Relaxed structures: NaBiHf2O6

One point defect at a time was put into NaBiHf2O6: O vacancy (site 1 of 3); Na interstitial. The perfect cell has 30 atoms. Its lattice was held, and the atoms relaxed.

A neutral O vacancy (site 1 of 3) in NaBiHf2O6 (Imm2), 30-atom cell, relaxed in r2SCAN:
29
Lattice="-5.7691 0 0 0 7.9579 0 2.8845 -3.979 -8.6185" pbc="T T T"
Na -2.885 3.979 -8.459
O 0 0 -8.085
O -1.371 -2.497 -7.169
O 1.371 -2.497 -7.169
O -1.371 2.497 -7.169
O 1.371 2.497 -7.169
O -2.885 0 -6.453
Bi 0 3.979 -6.064
Hf -2.885 -1.993 -5.783
Hf -2.885 1.993 -5.783
Na 0 0 -5.723
O -2.885 3.979 -5.274
O -1.444 -1.626 -4.353
O 1.444 -1.626 -4.353
O -1.444 1.626 -4.353
O 1.444 1.626 -4.353
O 0 3.979 -3.305
Hf 0 2.005 -3.012
Hf 0 5.953 -3.012
Na -2.885 3.979 -2.925
Bi -2.885 0 -2.797
O -4.397 2.394 -1.406
O -1.373 2.394 -1.406
O -4.397 5.564 -1.406
O -1.373 5.564 -1.406
O -2.885 0 -0.572
Bi 0 3.979 -0.334
Hf -2.885 2.037 -0.021
Hf -2.885 5.921 -0.021

A neutral O vacancy (site 1 of 3) in NaBiHf2O6 (Imm2), 30-atom cell, relaxed in PBEsol:
29
Lattice="-5.7599 0 0 0 7.949 0 2.88 -3.9745 -8.5788" pbc="T T T"
Na -2.88 3.975 -8.483
O 0 0 -8.071
O -1.373 -2.476 -7.129
O 1.373 -2.476 -7.129
O -1.373 2.476 -7.129
O 1.373 2.476 -7.129
O -2.88 0 -6.405
Bi 0 3.975 -6.026
Hf -2.88 -1.995 -5.756
Hf -2.88 1.995 -5.756
Na 0 0 -5.704
O -2.88 3.975 -5.225
O -4.301 -1.578 -4.3
O -1.459 -1.578 -4.3
O -4.301 1.578 -4.3
O -1.459 1.578 -4.3
O 0 3.975 -3.369
Hf 0 2.014 -2.985
Hf 0 5.935 -2.985
Bi -2.88 0 -2.868
Na -2.88 3.975 -2.879
O -4.396 2.398 -1.405
O -1.364 2.398 -1.405
O -4.396 5.551 -1.405
O -1.364 5.551 -1.405
O -2.88 0 -0.578
Bi 0 3.975 -0.28
Hf -2.88 2.023 -0.04
Hf -2.88 5.926 -0.04

A neutral Na interstitial in NaBiHf2O6 (Imm2), 30-atom cell, spin-polarized, relaxed in r2SCAN:
31
Lattice="-5.7691 0 0 0 7.9579 0 2.8845 -3.979 -8.6185" pbc="T T T"
Hf 0 -1.999 -8.61
Hf 0 1.87 -8.61
Na -2.885 3.914 -8.567
O 0 -0.065 -8.023
O -1.375 -2.575 -7.153
O 1.375 -2.575 -7.153
O -1.375 2.445 -7.153
O 1.375 2.445 -7.153
O -2.885 -0.065 -6.409
Bi 0 3.914 -5.991
Hf -2.885 -2.036 -5.827
Hf -2.885 1.907 -5.827
Na 0 -0.065 -5.67
O -2.885 3.914 -5.161
O -1.454 -1.661 -4.345
O 1.454 -1.661 -4.345
O -1.454 1.531 -4.346
O 1.454 1.531 -4.346
O 0 3.914 -3.33
Na -2.885 2.828 -3.067
Na -2.885 5 -3.067
Hf 0 1.875 -2.978
Hf 0 5.953 -2.978
Bi -2.885 -0.065 -2.762
O 0 -0.065 -2.313
O -4.385 2.38 -1.385
O -1.384 2.38 -1.385
O -4.385 5.448 -1.384
O -1.384 5.448 -1.384
O -2.885 -0.065 -0.551
Bi 0 3.914 -0.373

A neutral Na interstitial in NaBiHf2O6 (Imm2), 30-atom cell, spin-polarized, relaxed in PBEsol:
31
Lattice="-5.7599 0 0 0 7.949 0 2.88 -3.9745 -8.5788" pbc="T T T"
Hf 0 -2.007 -8.572
Hf 0 1.877 -8.572
Na -2.88 3.91 -8.533
O 0 -0.065 -8
O -1.375 -2.565 -7.117
O 1.375 -2.565 -7.117
O -1.375 2.435 -7.117
O 1.375 2.435 -7.117
O -2.88 -0.065 -6.399
Bi 0 3.91 -5.925
Hf -2.88 -2.038 -5.806
Hf -2.88 1.909 -5.806
Na 0 -0.065 -5.653
O -2.88 3.91 -5.138
O -4.298 -1.646 -4.316
O -1.461 -1.646 -4.316
O -4.299 1.517 -4.316
O -1.461 1.517 -4.316
O 0 3.91 -3.361
Na -2.88 2.822 -3.047
Na -2.88 4.997 -3.047
Hf 0 1.87 -2.95
Hf 0 5.949 -2.95
Bi -2.88 -0.065 -2.785
O 0 -0.065 -2.304
O -4.38 2.369 -1.382
O -1.38 2.369 -1.382
O -4.38 5.451 -1.382
O -1.38 5.451 -1.382
O -2.88 -0.065 -0.552
Bi 0 3.91 -0.334
